Relaxed point defects in SiNi7 (Fm-3m)

Each is one defect in a periodic cell, named by the atoms that it adds and removes. Nearby atoms may have rearranged, and its site needn't be the most stable one. Unless it was free, the lattice is the bulk crystal's, which may come from another functional.

One Ni vacancy (Ni55Si8, net moment 21.6 μB), relaxed in PBEsol:
63
Lattice="6.9235 0 -6.9235 -6.9235 -6.9235 0 0 6.9235 -6.9235" pbc="T T T"
Ni 0 -1.728 -12.112
Ni -1.691 0.021 -12.128
Ni 1.691 0.021 -12.128
Ni 3.439 1.731 -12.116
Ni 5.188 3.46 -12.116
Ni -1.731 -1.724 -10.389
Ni 1.731 -1.724 -10.389
Si -3.451 0.004 -10.39
Ni 0 0.019 -10.405
Si 3.451 0.004 -10.39
Ni -1.691 1.742 -10.406
Ni 1.691 1.742 -10.406
Ni 5.188 1.731 -10.387
Ni 3.451 3.458 -10.389
Ni 0 -5.189 -8.652
Ni -3.46 -1.731 -8.654
Ni 0 -1.731 -8.654
Ni 3.46 -1.731 -8.654
Ni -1.731 0.003 -8.661
Ni 1.731 0.003 -8.661
Ni 0 1.727 -8.657
Ni 3.462 1.731 -8.654
Ni -1.731 3.46 -8.654
Ni 1.731 3.46 -8.654
Ni -1.731 -3.465 -8.648
Ni 1.731 -3.465 -8.648
Si 0 -6.916 -6.916
Ni -1.691 -5.204 -6.903
Ni 1.691 -5.204 -6.903
Si -3.451 -3.466 -6.919
Ni 0 -3.481 -6.904
Si 3.451 -3.466 -6.919
Ni -1.731 -1.737 -6.92
Ni 1.731 -1.737 -6.92
Ni -3.473 0.004 -6.919
Si 0 0 -6.924
Ni 3.473 0.004 -6.919
Ni -1.736 1.731 -6.922
Ni 1.736 1.731 -6.922
Ni 0 3.462 -6.923
Ni -1.731 5.192 -6.922
Ni 1.731 5.192 -6.922
Ni -3.439 -5.193 -5.193
Ni -5.188 -3.464 -5.193
Ni -1.691 -3.483 -5.181
Ni 1.691 -3.483 -5.181
Ni -3.462 -1.731 -5.193
Ni 0 -1.733 -5.196
Ni 3.462 -1.731 -5.193
Ni -1.736 0.002 -5.193
Ni 1.736 0.002 -5.193
Ni 0 1.731 -5.193
Ni -5.188 -5.193 -3.464
Ni -3.451 -3.466 -3.466
Si 0 -3.47 -3.47
Ni -1.731 -1.73 -3.463
Ni 1.731 -1.73 -3.463
Ni 0 0 -3.462
Si 0 3.462 -3.462
Ni -3.462 -5.193 -1.731
Ni 0 -1.731 -1.731
Ni -1.731 0.002 -1.732
Ni 1.731 0.002 -1.732

One Si vacancy (Ni56Si7, net moment 24.5 μB), relaxed in PBEsol:
63
Lattice="6.9235 0 -6.9235 -6.9235 -6.9235 0 0 6.9235 -6.9235" pbc="T T T"
Ni -1.728 -1.728 -10.388
Ni 1.728 -1.728 -10.388
Ni 0 0 -10.414
Ni -1.728 1.728 -10.388
Ni 1.728 1.728 -10.388
Ni 3.462 3.462 -10.385
Ni -1.728 -3.465 -8.652
Ni 1.728 -3.465 -8.652
Ni -3.465 -1.728 -8.652
Ni 0 -1.732 -8.655
Ni 3.465 -1.728 -8.652
Ni -1.732 0 -8.655
Ni 1.732 0 -8.655
Ni -3.465 1.728 -8.652
Ni 0 1.732 -8.655
Ni 3.465 1.728 -8.652
Ni -1.728 3.465 -8.652
Ni 1.728 3.465 -8.652
Ni 0 -3.49 -6.924
Ni -1.732 -1.732 -6.924
Ni 1.732 -1.732 -6.924
Ni -3.49 0 -6.924
Si 0 0 -6.924
Ni 3.49 0 -6.924
Ni -1.732 1.732 -6.924
Ni 1.732 1.732 -6.924
Ni 5.203 1.721 -6.924
Ni 0 3.49 -6.924
Si 3.462 3.462 -6.924
Ni 1.721 5.203 -6.924
Ni 0 -5.203 -5.203
Ni -1.728 -3.465 -5.195
Ni 1.728 -3.465 -5.195
Ni -3.465 -1.728 -5.195
Ni 0 -1.732 -5.192
Ni 3.465 -1.728 -5.195
Ni -5.203 0 -5.203
Ni -1.732 0 -5.192
Ni 1.732 0 -5.192
Ni 5.203 0 -5.203
Ni -3.465 1.728 -5.195
Ni 0 1.732 -5.192
Ni 3.465 1.728 -5.195
Ni -1.728 3.465 -5.195
Ni 1.728 3.465 -5.195
Ni 0 5.203 -5.203
Ni -3.462 -3.462 -3.462
Si 0 -3.462 -3.462
Ni -1.728 -1.728 -3.459
Ni 1.728 -1.728 -3.459
Si -3.462 0 -3.462
Si 3.462 0 -3.462
Ni -1.728 1.728 -3.459
Ni 1.728 1.728 -3.459
Si 0 3.462 -3.462
Ni 0 0 -3.433
Ni 0 -1.721 -1.721
Ni -1.721 0 -1.721
Ni 1.721 0 -1.721
Ni 0 1.721 -1.721
Ni -5.203 -5.203 0
Si -3.462 -3.462 0
Ni -1.721 -1.721 0
